Relaxed surfaces of Zr2Y3PbSn2 (Cmcm)

Miller indices refer to the conventional cell with roughly a = 15.3 Å, b = 8.9 Å, c = 6.2 Å. A slab's termination, or an adsorbate's site, needn't be the most stable one. Unless it was free, the lattice is the bulk crystal's, which may come from another functional.

A (100) slab (8 Pb, 16 Sn, 24 Y and 16 Zr atoms), relaxed in r2SCAN with the first 24 atoms held:
64
Lattice="8.8595 0 0 0 12.3157 0 0 0 28.7772" pbc="T T F"
Sn 2.656 1.539 12.273
Sn 6.205 4.618 12.268
Sn 2.656 7.697 12.273
Sn 6.205 10.776 12.268
Zr -0.001 0.004 12.736
Zr -0.001 3.075 12.736
Zr -0.001 6.161 12.736
Zr -0.001 9.233 12.736
Y 5.501 1.539 13.448
Y 3.358 4.618 13.448
Y 5.501 7.697 13.448
Y 3.358 10.776 13.448
Y 2.297 1.539 15.329
Pb 7.952 1.539 15.329
Pb 0.906 4.618 15.329
Y 6.564 4.618 15.329
Y 2.297 7.697 15.329
Pb 7.952 7.697 15.329
Pb 0.906 10.776 15.329
Y 6.564 10.776 15.329
Y 5.501 1.539 17.21
Y 3.358 4.618 17.21
Y 5.501 7.697 17.21
Y 3.358 10.776 17.21
Pb 3.395 1.539 7.624
Pb 5.468 4.618 7.635
Pb 3.395 7.697 7.624
Pb 5.468 10.776 7.635
Y 6.494 1.539 7.673
Y 2.371 4.618 7.678
Y 6.494 7.697 7.673
Y 2.371 10.776 7.678
Y 1.086 1.539 9.58
Y 7.777 4.618 9.591
Y 1.086 7.697 9.58
Y 7.777 10.776 9.591
Zr 4.426 0.002 10.214
Zr 4.426 3.077 10.214
Zr 4.426 6.16 10.214
Zr 4.426 9.235 10.214
Sn 7.1 1.539 10.682
Sn 1.765 4.618 10.693
Sn 7.1 7.697 10.682
Sn 1.765 10.776 10.693
Zr 8.855 0.002 18.017
Zr 8.855 3.077 18.017
Zr 8.855 6.159 18.017
Zr 8.855 9.235 18.017
Sn 2.659 1.539 18.293
Sn 6.192 4.618 18.291
Sn 2.659 7.697 18.293
Sn 6.192 10.776 18.291
Sn 7.098 1.539 20.202
Sn 1.745 4.618 20.202
Sn 7.098 7.697 20.202
Sn 1.745 10.776 20.202
Zr 4.431 0.024 20.255
Zr 4.431 3.055 20.255
Zr 4.431 6.182 20.255
Zr 4.431 9.213 20.255
Y 1.244 1.539 20.954
Y 7.559 4.618 20.975
Y 1.244 7.697 20.954
Y 7.559 10.776 20.975

A (001) slab (4 Pb, 8 Sn, 12 Y and 8 Zr atoms), relaxed in r2SCAN:
32
Lattice="8.8595 0 0 4.4297 7.679 0 0 0 27.6157" pbc="T T F"
Zr 4.438 2.603 8.012
Pb 7.92 7.651 8.991
Sn 7.12 3.023 9.141
Sn 11.527 4.658 9.142
Y 9.98 1.977 9.306
Y 5.562 5.692 9.295
Y 11.047 7.674 9.283
Zr 8.857 5.097 10.623
Zr 4.432 2.577 10.792
Y 2.179 0.003 12.254
Y 7.773 1.908 12.277
Sn 10.603 3.057 12.273
Sn 6.216 4.648 12.275
Y 3.35 5.769 12.27
Pb 9.786 7.655 12.268
Zr 4.429 2.59 13.804
Zr 8.86 5.088 13.806
Pb 3.503 0.023 15.34
Y 9.939 1.91 15.339
Sn 7.074 3.031 15.333
Sn 2.686 4.623 15.336
Y 5.516 5.771 15.332
Y 11.11 7.676 15.355
Zr 8.857 5.102 16.818
Zr 4.432 2.582 16.982
Y 2.241 0.005 18.324
Y 7.728 1.985 18.31
Y 3.309 5.703 18.301
Sn 1.763 3.021 18.469
Sn 6.169 4.655 18.471
Pb 5.369 0.03 18.619
Zr 8.851 5.079 19.595

A (110) slab (8 Pb, 16 Sn, 24 Y and 16 Zr atoms, net moment 4.1 μB), relaxed in r2SCAN with the first 24 atoms held:
64
Lattice="8.8651 0 0 0 12.3157 0 0 0 28.8112" pbc="T T F"
Y 7.771 1.539 11.607
Y 1.066 4.618 11.627
Y 7.771 7.697 11.607
Y 1.066 10.776 11.627
Y 2.165 1.539 13.487
Sn 5.326 1.539 13.483
Sn 3.533 4.618 13.466
Y 6.701 4.618 13.463
Y 2.165 7.697 13.487
Sn 5.326 7.697 13.483
Sn 3.533 10.776 13.466
Y 6.701 10.776 13.463
Y 7.799 1.539 15.324
Y 1.094 4.618 15.343
Y 7.799 7.697 15.324
Y 1.094 10.776 15.343
Zr 4.406 3.082 16.016
Zr 4.406 6.154 16.016
Zr 4.406 9.24 16.016
Zr 4.406 12.312 16.016
Sn 1.765 1.539 16.543
Pb 7.105 4.618 16.526
Sn 1.765 7.697 16.543
Pb 7.105 10.776 16.526
Y 3.16 1.549 7.831
Y 5.734 4.618 7.845
Y 3.16 7.688 7.831
Y 5.686 10.776 7.842
Zr 8.827 3.059 8.537
Pb 2.673 4.618 8.533
Zr 8.827 6.177 8.537
Zr 8.809 9.283 8.511
Pb 2.659 10.776 8.495
Zr 8.809 12.27 8.511
Sn 6.16 1.531 8.626
Sn 6.16 7.705 8.626
Pb 1.758 1.517 10.522
Sn 7.103 4.618 10.515
Pb 1.758 7.719 10.522
Sn 7.103 10.776 10.514
Zr 4.457 3.078 10.846
Zr 4.457 6.159 10.846
Zr 4.461 9.24 10.848
Zr 4.461 12.312 10.848
Pb 6.195 1.539 18.12
Sn 2.689 4.618 18.113
Pb 6.195 7.698 18.12
Sn 2.69 10.776 18.11
Zr 0.036 0 18.625
Zr 0.035 3.078 18.624
Zr 0.035 6.159 18.624
Zr 0.036 9.237 18.625
Y 3.337 1.54 19.226
Y 3.337 7.697 19.226
Y 5.516 4.618 19.257
Y 5.515 10.776 19.259
Sn 1.022 1.539 21.095
Y 2.059 4.618 21.131
Sn 7.866 4.618 21.079
Sn 1.022 7.698 21.095
Y 2.06 10.776 21.13
Sn 7.865 10.776 21.08
Y 6.839 1.54 21.156
Y 6.839 7.697 21.156

A (201) slab (12 Pb, 24 Sn, 36 Y and 24 Zr atoms), relaxed in r2SCAN:
96
Lattice="8.8595 0 0 0 19.6862 0 0 0 29.7604" pbc="T T F"
Y 7.687 8.16 7.857
Y 3.257 18.003 7.857
Sn 1.668 9.119 8.349
Sn 6.098 18.962 8.349
Zr 4.416 1.795 8.652
Zr 8.846 11.638 8.652
Pb 3.525 4.819 8.759
Pb 7.954 14.662 8.759
Y 6.597 4.784 8.933
Y 2.167 14.627 8.933
Sn 1.754 0.485 9.305
Zr 4.392 7.753 9.282
Sn 6.183 10.328 9.305
Zr 8.822 17.596 9.282
Y 7.73 1.314 10.036
Y 1.118 6.344 9.986
Y 3.301 11.157 10.036
Y 5.547 16.187 9.986
Sn 7.108 7.146 10.811
Sn 2.679 16.989 10.811
Zr 8.835 9.742 10.893
Zr 4.405 19.585 10.893
Y 2.183 2.909 11.169
Y 6.612 12.752 11.169
Pb 5.376 2.878 11.344
Pb 0.947 12.721 11.344
Zr 4.428 5.877 11.689
Zr 8.858 15.72 11.689
Sn 2.658 8.422 11.78
Sn 7.088 18.265 11.78
Y 5.502 9.34 12.44
Y 1.072 19.183 12.44
Y 7.79 4.36 12.498
Y 3.361 14.203 12.498
Sn 1.78 5.242 13.176
Sn 6.21 15.085 13.176
Zr 0.003 7.796 13.271
Zr 4.432 17.639 13.271
Y 6.737 0.948 13.696
Pb 3.515 0.961 13.685
Y 2.307 10.791 13.696
Pb 7.945 10.804 13.685
Zr 4.434 3.942 14.121
Zr 0.004 13.785 14.121
Sn 6.194 6.498 14.174
Sn 1.765 16.341 14.174
Y 1.08 2.445 14.858
Y 3.352 7.4 14.899
Y 5.51 12.288 14.858
Y 7.781 17.243 14.899
Sn 7.091 3.343 15.593
Zr 0.001 5.891 15.647
Sn 2.661 13.186 15.593
Zr 4.43 15.734 15.647
Pb 0.911 8.879 16.067
Y 6.55 8.897 16.062
Y 2.121 18.74 16.062
Pb 5.341 18.722 16.067
Zr 4.421 2.04 16.482
Zr 8.85 11.883 16.482
Sn 2.654 4.595 16.589
Sn 7.083 14.438 16.589
Y 7.782 0.502 17.313
Y 5.503 5.492 17.265
Y 3.352 10.345 17.313
Y 1.073 15.336 17.265
Sn 1.766 1.432 17.979
Sn 6.195 11.275 17.979
Zr 8.857 3.982 18.058
Zr 4.427 13.826 18.058
Pb 7.922 6.963 18.427
Pb 3.492 16.806 18.427
Y 2.258 6.931 18.593
Y 6.688 16.774 18.593
Zr 4.448 0.114 18.851
Sn 6.188 2.709 18.94
Zr 0.018 9.957 18.851
Sn 1.758 12.552 18.94
Y 5.561 8.537 19.709
Y 1.132 18.38 19.709
Y 3.294 3.493 19.782
Y 7.724 13.336 19.782
Sn 2.675 9.356 20.441
Sn 7.105 19.199 20.441
Zr 0.038 2.072 20.489
Zr 4.468 11.915 20.489
Y 6.705 5.064 20.847
Y 2.275 14.907 20.847
Pb 0.9 5.015 21.02
Pb 5.33 14.858 21.02
Zr 0.024 8.057 21.113
Zr 4.454 17.9 21.113
Sn 2.755 0.726 21.418
Sn 7.184 10.569 21.418
Y 5.605 1.664 21.899
Y 1.175 11.507 21.899
